Relaxed structures from a DFT study of Ge on Ga's site next to interstitial H in Ga2O3 (C2/m); at a 4-fold site of Ga

They can include metastable forms, forms that only their symmetry keeps from distorting, and reference structures, such as a clean host or a free molecule. Many lattices were held, and may come from another functional. Learned potentials proposed many of the starting structures, and made any amorphous part.

A supercell with the defect (31 Ga, 1 Ge, 1 H and 48 O atoms), relaxed in r2SCAN:
81
Lattice="-7.5171 -1.5199 5.6388 -6.1283 7.5996 -0.0022 -4.7395 -7.5996 -5.6432" pbc="T T T"
O -8.806 -3.041 -5.281
Ga -6.933 -6.098 -4.587
Ga -6.937 -3.038 -4.581
O -5.031 -6.102 -4.278
O -11.156 -1.524 -4.262
Ga -4.067 -4.563 -3.997
Ga -10.159 -3.045 -3.994
Ga -10.15 -0.011 -3.979
O -7.314 -7.613 -3.441
O -7.282 -4.563 -3.439
O -7.302 -1.513 -3.44
O -9.702 -6.088 -2.214
O -9.682 -3.037 -2.22
O -3.62 -1.49 -2.194
O -9.681 0.017 -2.202
O -9.899 3.052 -2.193
H -7.866 2.968 -1.961
Ga -6.806 -4.521 -1.669
Ga -12.954 -3.047 -1.671
Ga -6.849 -1.421 -1.668
Ga -12.967 -0.005 -1.675
Ge -6.939 1.726 -1.708
Ga -6.863 4.467 -1.679
O -11.95 -4.567 -1.397
O -5.874 -2.96 -1.356
O -11.96 -1.521 -1.391
O -5.939 0.195 -1.413
O -11.998 1.519 -1.352
O -5.688 3.004 -1.341
Ga -10.057 -7.614 -1.052
Ga -10.042 -4.559 -1.065
Ga -10.054 -1.52 -1.053
Ga -3.965 -3.011 -1.028
Ga -3.947 0.036 -1.04
Ga -10.1 1.514 -1.023
O -8.159 -4.565 -0.379
O -14.283 -3.048 -0.362
O -8.169 -1.513 -0.353
O -14.298 -0.005 -0.37
O -2.034 -0.012 -0.352
O -8.152 1.444 -0.32
O -8.191 4.591 -0.327
O -10.213 -3.044 0.332
O -16.347 -1.536 0.342
O -4.126 -1.486 0.339
O -10.223 -6.095 0.358
O -10.233 0 0.351
O -4.068 1.506 0.366
O -10.223 3.031 0.363
Ga -8.314 -3.036 1.023
Ga -14.43 -1.561 0.996
Ga -14.452 1.525 1.001
Ga -8.328 6.082 1.029
Ga -8.334 -0.015 1.061
Ga -8.351 3.051 1.072
O -12.546 -4.547 1.346
O -6.409 -3.047 1.378
O -12.528 -1.533 1.352
O -6.42 -0.009 1.379
O -12.554 1.514 1.398
O -6.43 3.039 1.354
Ga -5.428 1.516 1.65
Ga -11.531 -3.043 1.651
Ga -5.425 -1.524 1.677
Ga -11.555 -0.01 1.671
Ga -11.554 3.032 1.682
O -8.67 -4.54 2.157
O -8.694 -1.536 2.203
O -14.736 -0.068 2.156
O -8.696 1.518 2.209
O -8.712 4.571 2.208
O -11.014 -0.017 3.425
O -11.025 3.041 3.436
O -11.079 6.061 3.443
Ga -8.22 -1.569 3.979
Ga -8.192 1.499 3.973
O -7.221 -0.037 4.256
O -13.369 4.49 4.254
Ga -11.342 1.511 4.589
Ga -11.459 4.539 4.596
O -9.513 1.51 5.296

A supercell with the defect (31 Ga, 1 Ge, 1 H and 48 O atoms), relaxed in HSE06:
81
Lattice="-7.5171 -1.5199 5.6388 -6.1283 7.5996 -0.0022 -4.7395 -7.5996 -5.6432" pbc="T T T"
O -8.804 -3.04 -5.272
Ga -6.931 -6.098 -4.586
Ga -6.935 -3.038 -4.578
O -5.027 -6.099 -4.281
O -11.15 -1.523 -4.269
Ga -4.072 -4.563 -3.994
Ga -10.164 -3.044 -3.996
Ga -10.158 -0.01 -3.982
O -7.288 -7.613 -3.44
O -7.261 -4.563 -3.438
O -7.278 -1.514 -3.438
O -9.727 -6.087 -2.214
O -9.707 -3.037 -2.221
O -3.644 -1.49 -2.197
O -9.704 0.017 -2.205
O -9.909 3.053 -2.192
H -7.872 2.96 -1.971
Ga -6.803 -4.522 -1.667
Ga -12.947 -3.045 -1.666
Ga -6.846 -1.424 -1.666
Ga -12.962 -0.003 -1.674
Ge -6.937 1.724 -1.708
Ga -6.858 4.467 -1.677
O -11.956 -4.566 -1.388
O -5.879 -2.963 -1.352
O -11.964 -1.519 -1.387
O -5.949 0.193 -1.411
O -12.001 1.521 -1.351
O -5.696 3 -1.335
Ga -10.06 -7.614 -1.052
Ga -10.045 -4.558 -1.066
Ga -10.057 -1.519 -1.054
Ga -3.966 -3.011 -1.031
Ga -3.947 0.037 -1.042
Ga -10.101 1.514 -1.024
O -8.163 -4.566 -0.389
O -14.285 -3.045 -0.369
O -8.172 -1.515 -0.362
O -14.301 -0.004 -0.381
O -2.034 -0.012 -0.362
O -8.151 1.441 -0.329
O -8.192 4.591 -0.335
O -10.211 -3.044 0.344
O -4.122 -1.488 0.347
O -10.22 -6.096 0.372
O -16.346 -1.535 0.352
O -10.23 0.002 0.359
O -4.067 1.502 0.375
O -10.218 3.03 0.373
Ga -8.312 -3.035 1.026
Ga -14.427 -1.561 0.998
Ga -14.45 1.526 1.002
Ga -8.324 6.082 1.029
Ga -8.329 -0.014 1.061
Ga -8.349 3.052 1.079
O -12.542 -4.549 1.345
O -12.522 -1.532 1.344
O -6.403 -3.046 1.372
O -6.413 -0.009 1.376
O -12.547 1.515 1.389
O -6.424 3.039 1.353
Ga -11.54 -3.043 1.649
Ga -5.434 1.516 1.648
Ga -5.429 -1.524 1.673
Ga -11.561 -0.009 1.665
Ga -11.559 3.033 1.678
O -8.642 -4.541 2.159
O -8.67 -1.534 2.204
O -14.709 -0.069 2.157
O -8.671 1.518 2.213
O -8.687 4.571 2.212
O -11.041 -0.017 3.421
O -11.051 3.04 3.433
O -11.104 6.061 3.441
Ga -8.213 -1.567 3.98
Ga -8.187 1.5 3.978
O -7.226 -0.034 4.263
O -13.374 4.492 4.257
Ga -11.349 1.51 4.585
Ga -11.461 4.54 4.593
O -9.52 1.509 5.285

A supercell with the defect (31 Ga, 1 Ge, 1 H and 48 O atoms), relaxed in PBEsol:
81
Lattice="-7.5171 -1.5199 5.6388 -6.1283 7.5996 -0.0022 -4.7395 -7.5996 -5.6432" pbc="T T T"
O -8.806 -3.04 -5.281
Ga -6.932 -6.098 -4.584
Ga -6.936 -3.039 -4.576
O -5.028 -6.103 -4.277
O -11.152 -1.524 -4.262
Ga -4.067 -4.564 -3.997
Ga -10.159 -3.046 -3.992
Ga -10.148 -0.012 -3.977
O -7.319 -7.614 -3.442
O -7.289 -4.565 -3.438
O -7.308 -1.513 -3.441
O -9.696 -6.087 -2.214
O -9.676 -3.037 -2.219
O -3.615 -1.491 -2.194
O -9.671 0.018 -2.201
O -9.887 3.052 -2.192
H -7.901 2.966 -1.972
Ga -6.804 -4.522 -1.67
Ga -12.951 -3.046 -1.673
Ga -6.851 -1.422 -1.67
Ga -12.966 -0.004 -1.679
Ge -6.943 1.727 -1.711
Ga -6.856 4.475 -1.679
O -11.951 -4.566 -1.397
O -5.875 -2.961 -1.357
O -11.96 -1.52 -1.394
O -5.943 0.192 -1.415
O -11.997 1.52 -1.354
O -5.69 3.011 -1.341
Ga -10.057 -7.614 -1.056
Ga -10.042 -4.559 -1.068
Ga -10.054 -1.52 -1.055
Ga -3.965 -3.01 -1.03
Ga -3.948 0.036 -1.043
Ga -10.1 1.512 -1.022
O -8.157 -4.565 -0.378
O -14.281 -3.048 -0.362
O -8.169 -1.514 -0.351
O -14.297 -0.004 -0.375
O -2.033 -0.011 -0.352
O -8.157 1.444 -0.306
O -8.187 4.588 -0.328
O -10.213 -3.045 0.333
O -16.348 -1.536 0.339
O -4.125 -1.488 0.338
O -10.223 -6.095 0.357
O -10.235 -0.002 0.351
O -4.07 1.505 0.366
O -10.225 3.033 0.361
Ga -8.313 -3.037 1.026
Ga -14.426 -1.563 0.994
Ga -14.451 1.525 1.001
Ga -8.326 6.082 1.031
Ga -8.335 -0.016 1.069
Ga -8.351 3.048 1.077
O -12.543 -4.548 1.346
O -6.408 -3.047 1.38
O -12.524 -1.533 1.351
O -6.418 -0.009 1.381
O -12.551 1.516 1.399
O -6.427 3.038 1.356
Ga -11.532 -3.044 1.653
Ga -5.425 -1.524 1.677
Ga -11.558 -0.009 1.671
Ga -5.429 1.516 1.652
Ga -11.553 3.033 1.683
O -14.739 -0.07 2.145
O -8.677 -4.543 2.16
O -8.701 -1.537 2.204
O -8.706 1.518 2.215
O -8.717 4.571 2.207
O -11.011 -0.017 3.424
O -11.018 3.043 3.435
O -11.071 6.061 3.442
Ga -8.219 -1.566 3.979
Ga -8.191 1.501 3.975
O -7.222 -0.034 4.256
O -13.369 4.496 4.253
Ga -11.343 1.511 4.586
Ga -11.458 4.541 4.592
O -9.514 1.509 5.299

A supercell with the defect (31 Ga, 1 Ge, 1 H and 48 O atoms), relaxed in RPBE:
81
Lattice="-7.5171 -1.5199 5.6388 -6.1283 7.5996 -0.0022 -4.7395 -7.5996 -5.6432" pbc="T T T"
O -8.814 -3.042 -5.294
Ga -6.941 -6.099 -4.574
Ga -6.945 -3.038 -4.567
O -5.036 -6.107 -4.267
O -11.161 -1.525 -4.247
Ga -4.066 -4.564 -4.003
Ga -10.154 -3.047 -3.993
Ga -10.141 -0.014 -3.975
O -7.37 -7.613 -3.433
O -7.334 -4.564 -3.43
O -7.358 -1.512 -3.434
O -9.646 -6.089 -2.222
O -9.626 -3.038 -2.229
O -3.561 -1.492 -2.201
O -9.624 0.017 -2.207
O -9.863 3.051 -2.204
H -7.883 2.975 -1.948
Ga -6.806 -4.518 -1.671
Ga -12.958 -3.047 -1.677
Ga -6.856 -1.415 -1.672
Ga -12.974 -0.004 -1.679
Ge -6.944 1.731 -1.707
Ga -6.862 4.473 -1.681
O -11.941 -4.568 -1.417
O -5.868 -2.954 -1.368
O -11.954 -1.521 -1.405
O -5.93 0.197 -1.424
O -11.993 1.519 -1.361
O -5.676 3.01 -1.357
Ga -10.048 -7.615 -1.065
Ga -10.031 -4.56 -1.079
Ga -10.046 -1.521 -1.065
Ga -3.941 0.036 -1.051
Ga -3.955 -3.011 -1.039
Ga -10.091 1.511 -1.033
O -8.146 -4.565 -0.365
O -14.271 -3.05 -0.351
O -14.287 -0.005 -0.356
O -8.159 -1.514 -0.339
O -2.025 -0.011 -0.339
O -8.145 1.443 -0.303
O -8.179 4.591 -0.317
O -10.234 -6.095 0.341
O -10.224 -3.044 0.316
O -16.358 -1.537 0.326
O -4.137 -1.485 0.325
O -10.245 -0.002 0.34
O -10.235 3.033 0.348
O -4.077 1.509 0.355
Ga -8.322 -3.039 1.032
Ga -14.436 -1.562 1.004
Ga -14.464 1.525 1.013
Ga -8.337 6.083 1.041
Ga -8.346 -0.02 1.078
Ga -8.36 3.049 1.08
O -12.55 -4.544 1.354
O -6.416 -3.048 1.395
O -12.534 -1.533 1.371
O -6.427 -0.011 1.395
O -12.563 1.515 1.418
O -6.435 3.037 1.361
Ga -11.521 -3.043 1.654
Ga -5.419 -1.525 1.68
Ga -11.552 -0.008 1.676
Ga -5.424 1.515 1.652
Ga -11.547 3.032 1.687
O -8.736 -4.539 2.166
O -8.75 -1.541 2.211
O -14.797 -0.072 2.161
O -8.751 1.517 2.217
O -8.765 4.571 2.212
O -10.959 -0.018 3.418
O -10.967 3.043 3.428
O -11.02 6.061 3.435
Ga -8.227 -1.57 3.977
Ga -8.195 1.499 3.969
O -7.215 -0.038 4.239
O -13.36 4.494 4.241
Ga -11.328 1.511 4.579
Ga -11.448 4.54 4.584
O -9.498 1.51 5.312
